Relaxed structures: F-43m ZnS(110) on Pnma YAlO3(001)

2 cells of ZnS(110) on 1 of YAlO3(001), with [001] along [100]; the film is strained by −1.2% and −3.1% in the plane and +1.5% along its normal. The learned potential PET-MAD placed the film on the substrate, for up to three pairs of terminations. DFT then relaxed up to 6 Å on each side of the interface, with the rest of the substrate held and the rest of the film rigid, and the same atoms of each slab alone.

The interface (14 Al, 42 O, 20 S, 14 Y and 20 Zn atoms), relaxed in r2SCAN+rVV10:
110
Lattice="5.3082 0 0 0 7.3587 0 0 0 50.4" pbc="T T F"
O 1.717 0.129 6.93
O 1.718 3.551 6.927
O 0.017 5.519 7.469
Y 2.428 5.521 7.735
Y 2.765 1.843 7.765
Al 0.158 3.725 7.892
Al 0.158 7.313 7.893
O 5.098 1.84 7.962
O 3.788 3.954 8.854
O 3.788 7.083 8.856
O 1.081 3.957 9.445
O 1.083 7.078 9.444
O 2.512 1.839 9.977
Y 5.016 5.519 10.323
Al 2.664 0.001 10.409
Al 2.664 3.677 10.409
Y 0.253 1.84 10.463
O 2.791 5.518 10.835
O 4.205 0.337 11.481
O 4.205 3.342 11.481
O 1.565 0.328 11.952
O 1.565 3.351 11.951
O 0.111 5.519 12.566
Y 2.93 1.84 12.935
Al 0 0 12.996
Al 0 3.679 12.996
Y 2.378 5.519 13.057
O 5.197 1.84 13.425
O 3.752 4.001 14.062
O 3.752 7.037 14.062
O 1.098 4.001 14.513
O 1.098 7.037 14.513
O 2.543 1.84 15.15
Y 5.032 5.519 15.519
Al 2.654 0 15.58
Y 0.276 1.84 15.641
Al 2.654 3.679 15.58
O 2.765 5.519 16.009
O 4.21 0.322 16.646
O 4.21 3.357 16.646
O 1.556 0.322 17.097
O 1.556 3.357 17.097
O 0.111 5.519 17.734
Y 2.93 1.84 18.103
Al 0 0 18.164
Al 0 3.679 18.164
Y 2.378 5.519 18.225
O 5.197 1.84 18.593
O 3.733 3.999 19.181
O 3.733 7.039 19.181
O 1.114 3.97 19.706
O 1.114 7.068 19.706
O 2.546 1.84 20.381
Y 5.023 5.519 20.622
Y 0.293 1.84 20.818
Al 2.679 3.685 20.767
Al 2.679 7.353 20.767
O 2.752 5.519 21.167
O 4.312 0.159 21.631
O 4.312 3.52 21.631
O 1.708 0.266 22.477
O 1.708 3.413 22.477
O 0.231 5.519 22.94
Al 5.273 0.012 23.133
Al 5.273 3.668 23.133
O 5.156 1.84 23.331
Y 2.614 5.519 23.436
Y 2.909 1.839 23.692
O 3.917 3.848 24.372
O 3.917 7.189 24.372
S 1.181 5.516 25.908
S 1.151 1.836 25.956
Zn 5.02 3.721 26.044
Zn 5.02 7.31 26.044
Zn 2.353 1.835 27.91
S 3.753 3.672 27.94
Zn 2.372 5.514 27.886
S 3.753 7.357 27.94
S 1.116 5.514 29.838
S 1.107 1.834 29.856
Zn 5.046 3.678 29.857
Zn 5.046 7.35 29.857
Zn 2.389 1.834 31.777
S 3.762 3.674 31.777
Zn 2.389 5.513 31.777
S 3.762 7.353 31.777
S 1.108 1.834 33.705
Zn 5.043 3.674 33.705
S 1.108 5.513 33.705
Zn 5.043 7.353 33.705
Zn 2.389 1.834 35.633
S 3.762 3.674 35.633
Zn 2.389 5.513 35.633
S 3.762 7.353 35.633
S 1.108 1.834 37.56
Zn 5.043 3.674 37.561
S 1.108 5.513 37.56
Zn 5.043 7.353 37.561
S 3.783 0.001 39.511
Zn 2.402 1.841 39.456
S 3.783 3.68 39.511
Zn 2.402 5.52 39.456
S 1.102 1.844 41.377
S 1.102 5.524 41.377
Zn 5.027 0.004 41.506
Zn 5.027 3.684 41.506
Zn 2.767 1.846 42.895
Zn 2.767 5.525 42.895
S 3.866 0.005 43.49
S 3.866 3.685 43.49

The strained slab of F-43m ZnS(110) alone (20 S and 20 Zn atoms), relaxed in r2SCAN+rVV10:
40
Lattice="5.3082 0 0 0 7.3587 0 0 0 30.72" pbc="T T F"
S 1.22 1.838 6.537
S 1.22 5.517 6.538
Zn 0.123 3.678 7.132
Zn 0.122 7.358 7.131
Zn 2.381 1.836 8.523
Zn 2.381 5.515 8.523
S 3.765 3.675 8.652
S 3.765 7.354 8.652
S 1.137 1.832 10.521
S 1.137 5.511 10.521
Zn 5.066 3.672 10.572
Zn 5.066 7.351 10.572
Zn 2.397 1.826 12.47
S 3.769 3.665 12.469
Zn 2.397 5.505 12.47
S 3.769 7.345 12.469
S 1.115 1.826 14.397
Zn 5.051 3.665 14.397
S 1.115 5.505 14.397
Zn 5.051 7.345 14.397
Zn 2.397 1.826 16.325
S 3.769 3.665 16.325
Zn 2.397 5.505 16.325
S 3.769 7.345 16.325
S 1.115 1.826 18.253
Zn 5.051 3.665 18.253
S 1.115 5.505 18.253
Zn 5.051 7.345 18.253
Zn 2.409 1.832 20.148
Zn 2.409 5.511 20.148
S 3.79 3.672 20.203
S 3.79 7.351 20.203
S 1.109 1.836 22.07
S 1.109 5.515 22.07
Zn 5.034 3.675 22.199
Zn 5.034 7.355 22.199
Zn 2.774 1.837 23.588
Zn 2.774 5.517 23.588
S 3.874 3.676 24.183
S 3.874 7.356 24.183

The interface (14 Al, 42 O, 20 S, 14 Y and 20 Zn atoms), relaxed in r2SCAN+rVV10:
110
Lattice="5.3082 0 0 0 7.3587 0 0 0 50.4" pbc="T T F"
O 3.392 0.106 6.72
O 1.704 3.605 6.808
O 0.145 5.619 7.32
Y 2.457 5.644 7.647
Y 2.761 1.975 7.706
Al 4.95 7.308 7.748
Al 0.192 3.791 7.791
O 5.194 1.831 7.914
O 3.8 3.99 8.677
O 3.868 6.945 9.102
O 1.193 7.127 9.134
O 1.087 3.94 9.373
O 2.57 1.857 9.934
Y 5.096 5.529 10.309
Y 0.251 1.824 10.362
Al 2.662 3.687 10.375
Al 2.661 7.352 10.381
O 2.75 5.495 10.823
O 4.232 3.365 11.402
O 4.185 0.361 11.501
O 1.52 0.319 11.845
O 1.568 3.343 11.909
O 0.111 5.519 12.527
Y 2.93 1.84 12.896
Al 0 0 12.957
Al 0 3.679 12.957
Y 2.378 5.519 13.018
O 5.197 1.84 13.386
O 3.752 4.001 14.023
O 3.752 7.037 14.023
O 1.098 4.001 14.474
O 1.098 7.037 14.474
O 2.543 1.84 15.111
Al 2.654 0 15.541
Al 2.654 3.679 15.541
Y 5.032 5.519 15.48
Y 0.276 1.84 15.602
O 2.765 5.519 15.97
O 4.21 0.322 16.607
O 4.21 3.357 16.607
O 1.556 0.322 17.059
O 1.556 3.357 17.059
O 0.111 5.519 17.695
Al 0 0 18.125
Y 2.93 1.84 18.064
Al 0 3.679 18.125
Y 2.378 5.519 18.186
O 5.197 1.84 18.554
O 3.763 4.025 19.207
O 3.763 7.04 19.206
O 1.115 7.005 19.586
O 1.073 3.991 19.715
O 2.574 1.893 20.263
Al 2.651 0.014 20.689
Al 2.665 3.685 20.701
Y 5.049 5.565 20.738
Y 0.182 1.842 20.766
O 2.721 5.497 21.171
O 4.146 0.242 21.82
O 4.197 3.423 21.83
O 1.452 0.473 21.946
O 1.548 3.382 22.531
O 0.036 5.559 23.118
Al 0.408 7.357 23.276
Y 2.902 1.693 23.414
Al 5.219 3.511 23.378
Y 2.67 5.254 23.418
O 5.143 1.637 23.714
O 2.099 7.172 24.186
O 3.801 3.701 24.471
S 1.647 1.865 26.225
S 1.477 5.161 26.189
Zn 3.142 3.581 26.376
Zn 2.481 7.161 26.366
S 4.25 7.195 27.987
Zn 0.358 1.68 28.116
Zn 0.34 5.364 28.183
S 4.328 3.52 28.269
Zn 3.075 7.211 30.01
S 1.624 1.642 30.061
Zn 2.945 3.508 30.104
S 1.649 5.396 30.073
Zn 0.352 1.68 31.988
S 4.287 3.52 31.988
Zn 0.352 5.359 31.988
S 4.287 7.199 31.988
S 1.633 1.68 33.915
Zn 3.006 3.52 33.916
S 1.633 5.359 33.915
Zn 3.006 7.199 33.916
Zn 0.352 1.68 35.844
S 4.287 3.52 35.843
Zn 0.352 5.359 35.844
S 4.287 7.199 35.843
S 1.633 1.68 37.771
Zn 3.006 3.52 37.771
S 1.633 5.359 37.771
Zn 3.006 7.199 37.771
Zn 0.339 1.686 39.666
S 4.267 3.526 39.722
Zn 0.339 5.366 39.666
S 4.267 7.205 39.722
S 1.639 1.69 41.588
S 1.639 5.369 41.588
Zn 3.022 3.53 41.717
Zn 3.022 7.209 41.717
Zn 5.282 1.692 43.106
Zn 5.282 5.371 43.106
S 4.183 3.53 43.701
S 4.183 7.21 43.701
